Relaxed structures from a DFT study of the gas-phase abstraction Al(CH3CH(CH3)O)(CH3)2 + OH → Al(CH3CH(CH3)O)(CH2)(CH3) + H2O

They can include metastable forms and fragments. Learned potentials proposed many of the starting structures.

The reactants' complex (1 Al, 5 C, 14 H and 2 O atoms, doublet), relaxed in ωB97X-D3(BJ):
22
pbc="F F F"
Al 0.009 -0.04 1.117
C -0.737 -0.645 2.816
H -1.805 -0.896 2.722
H -0.629 0.104 3.617
H -0.215 -1.56 3.148
C -1.554 1.841 0.885
H -2.434 1.233 0.655
H -1.466 2.283 1.881
H -0.996 2.29 0.06
C 0.133 0.52 -2.225
H -0.872 0.971 -2.242
H 0.806 1.169 -1.639
H 0.508 0.481 -3.26
C 0.081 -0.876 -1.606
H -0.59 -1.504 -2.222
C 1.459 -1.532 -1.571
H 1.872 -1.645 -2.587
H 1.393 -2.531 -1.112
H 2.157 -0.918 -0.978
O -0.48 -0.83 -0.309
O 1.47 0.862 1.033
H 1.888 1.225 1.816
